Relaxed surfaces of WFeGe (F-43m)

Miller indices refer to the conventional cell with roughly a = 5.6 Å. A slab's termination, or an adsorbate's site, needn't be the most stable one. Unless it was free, the lattice is the bulk crystal's, which may come from another functional.

A (111) slab (5 Fe, 5 Ge and 5 W atoms), relaxed in r2SCAN with the first 5 atoms held:
15
Lattice="3.952 0 0 -1.976 3.4226 0 0 0 29.2607" pbc="T T F"
W 0 2.282 12.21
Ge 0 0 13.824
Fe 0 2.282 14.63
W 1.976 1.141 15.437
Ge 0 2.282 17.05
Ge 0 2.282 7.553
Fe 1.976 1.141 8.218
W 0 0 8.955
Ge 1.976 1.141 10.604
Fe 0 0 11.423
Fe 1.976 1.141 17.878
W 0 0 18.653
Ge 1.976 1.141 20.321
Fe 0 0 21.089
W 0 2.282 21.839

A (110) slab (8 Fe, 8 Ge and 8 W atoms), relaxed in r2SCAN:
24
Lattice="3.952 0 0 0 5.589 0 0 0 28.5721" pbc="T T F"
Ge 0 2.817 7.301
Fe 1.976 1.326 7.429
W 0 5.52 7.443
W 1.976 2.791 9.293
Fe 0 4.229 9.337
Ge 1.976 0.011 9.371
W 0 0.015 11.338
Fe 1.976 1.406 11.325
Ge 0 2.807 11.307
Ge 1.976 0.011 13.305
W 1.976 2.806 13.292
Fe 0 4.205 13.295
W 0 0.011 15.28
Fe 1.976 1.41 15.277
Ge 0 2.806 15.268
W 1.976 2.809 17.234
Fe 0 4.2 17.247
Ge 1.976 0.013 17.265
Fe 1.976 1.435 19.235
Ge 0 2.806 19.201
W 0 5.586 19.28
W 1.976 2.726 21.129
Fe 0 4.121 21.143
Ge 1.976 0.023 21.271

A (331) slab (10 Fe, 10 Ge and 10 W atoms), relaxed in r2SCAN with the first 12 atoms held:
30
Lattice="3.952 0 0 1.976 8.6133 0 0 0 26.921" pbc="T T F"
Ge 3.952 3.627 11.217
Fe 1.976 2.267 11.537
W 3.952 0.907 11.858
Ge 1.976 6.8 12.499
Fe 3.952 5.44 12.819
W 1.976 4.08 13.14
Ge 1.976 1.36 13.781
Fe 0 0 14.102
W 3.952 7.253 14.422
Ge 3.952 4.533 15.063
Fe 1.976 3.173 15.384
W 3.952 1.813 15.704
Ge 3.952 2.497 7.579
Fe 1.976 1.211 7.783
W 1.976 8.46 8.11
Ge 1.976 5.865 8.589
Fe 3.952 4.502 8.977
W 1.976 3.177 9.225
Ge 1.976 0.453 9.975
Fe 1.976 7.714 10.256
W 3.952 6.325 10.545
Ge 1.976 7.714 16.357
Fe 3.952 6.383 16.682
W 1.976 4.997 17.008
Ge 1.976 2.212 17.619
Fe 3.952 0.891 17.965
W 3.952 8.1 18.247
Ge 3.952 5.468 18.973
Fe 1.976 3.982 19.149
W 3.952 2.702 19.457

A (100) slab (12 Fe, 12 Ge and 12 W atoms), relaxed in r2SCAN with the first 12 atoms held:
36
Lattice="5.589 0 0 0 5.589 0 0 0 30.1098" pbc="T T F"
Fe 4.192 1.397 12.959
Fe 1.397 4.192 12.959
W 0 0 14.356
Ge 2.795 0 14.356
Ge 0 2.795 14.356
W 2.795 2.795 14.356
Fe 1.397 1.397 15.754
Fe 4.192 4.192 15.754
Ge 0 0 17.151
W 2.795 0 17.151
W 0 2.795 17.151
Ge 2.795 2.795 17.151
Fe 4.192 1.397 7.455
Fe 1.397 4.192 7.455
Ge 2.795 0 8.721
Ge 0 2.795 8.721
W 0 0 8.77
W 2.794 2.795 8.77
Fe 1.397 1.397 10.179
Fe 4.192 4.192 10.179
W 2.795 0 11.539
W 0 2.794 11.539
Ge 0 0 11.564
Ge 2.795 2.794 11.564
Fe 4.192 1.397 18.554
Fe 1.397 4.192 18.583
Ge 0.008 2.803 19.918
Ge 2.786 5.581 19.918
W 5.576 0.013 19.973
W 2.807 2.782 19.973
Fe 1.397 1.397 21.352
Fe 4.192 4.192 21.352
W 3.213 0.419 22.516
W 5.17 2.376 22.516
Ge 2.539 3.05 22.82
Ge 0.256 5.333 22.82
